Relaxed crystal structures

CaCO3 (R-3c), relaxed in PBE:
{"group": "R-3c", "cell": {"a": 5.043, "c": 17.26}, "sites": [["Ca", "6b", 0, 0, 0], ["C", "6a", 0, 0, 0.25], ["O", "18e", 0.2569, 0, 0.25]]}

CaB2O4 (Ama2), relaxed in PBE:
{"group": "Ama2", "cell": {"a": 7.535, "b": 7.777, "c": 4.421}, "sites": [["Ca", "4b", 0.25, 0.9942, 0.989], ["B", "8c", 0.057, 0.1709, 0.4735], ["O", "4a", 0, 0, 0.3592], ["O", "8c", 0.0326, 0.1887, 0.8034], ["O", "4b", 0.25, 0.1908, 0.3962]]}

Ca2B6O11 (C2), relaxed in PBE:
{"group": "C2", "cell": {"a": 7.725, "b": 4.474, "c": 11.577, "beta": 88.13}, "sites": [["Ca", "4c", -0.0116, 0.989, 0.1645], ["B", "4c", 0.1696, 0.4711, 0.0368], ["B", "4c", 0.1541, 0.466, 0.2886], ["B", "4c", 0.8134, 0.486, 0.3274], ["O", "2a", 0, 0.3604, 0], ["O", "4c", 0.1887, 0.8001, 0.0238], ["O", "4c", 0.1851, 0.3879, 0.1615], ["O", "4c", 0.2909, 0.6827, 0.3148], ["O", "4c", -0.02, 0.5984, 0.307], ["O", "4c", 0.1747, 0.1764, 0.3449]]}

CaB2O4 (Ama2), relaxed in PBE:
{"group": "Ama2", "cell": {"a": 5.018, "b": 14.092, "c": 4.106}, "sites": [["Ca", "4b", 0.25, 0.8375, 0.59], ["B", "4a", 0, 0, -0.0229], ["B", "4b", 0.25, 0.1271, 0.2818], ["O", "4b", 0.25, 0.2076, 0.4677], ["O", "4b", 0.25, 0.9935, 0.785], ["O", "8c", 0.0119, 0.0886, 0.1782]]}

CaB2O4 (Ama2), no spin, relaxed in PBE:
{"group": "Ama2", "cell": {"a": 5.018, "b": 14.09, "c": 4.108}, "sites": [["Ca", "4b", 0.25, 0.1625, 0], ["B", "4a", 0, 0, 0.3874], ["B", "4b", 0.25, 0.3729, 0.1919], ["O", "4b", 0.25, 0.0065, 0.1953], ["O", "4b", 0.25, 0.2924, 0.3776], ["O", "8c", 0.0119, 0.4114, 0.0884]]}

CaB2O4 (I-4), relaxed in PBE:
{"group": "I-4", "cell": {"a": 4.615, "c": 6.355}, "sites": [["Ca", "2b", 0, 0, 0.5], ["B", "2a", 0, 0, 0], ["B", "2c", 0, 0.5, 0.25], ["O", "8g", 0.1115, 0.2446, 0.1307]]}
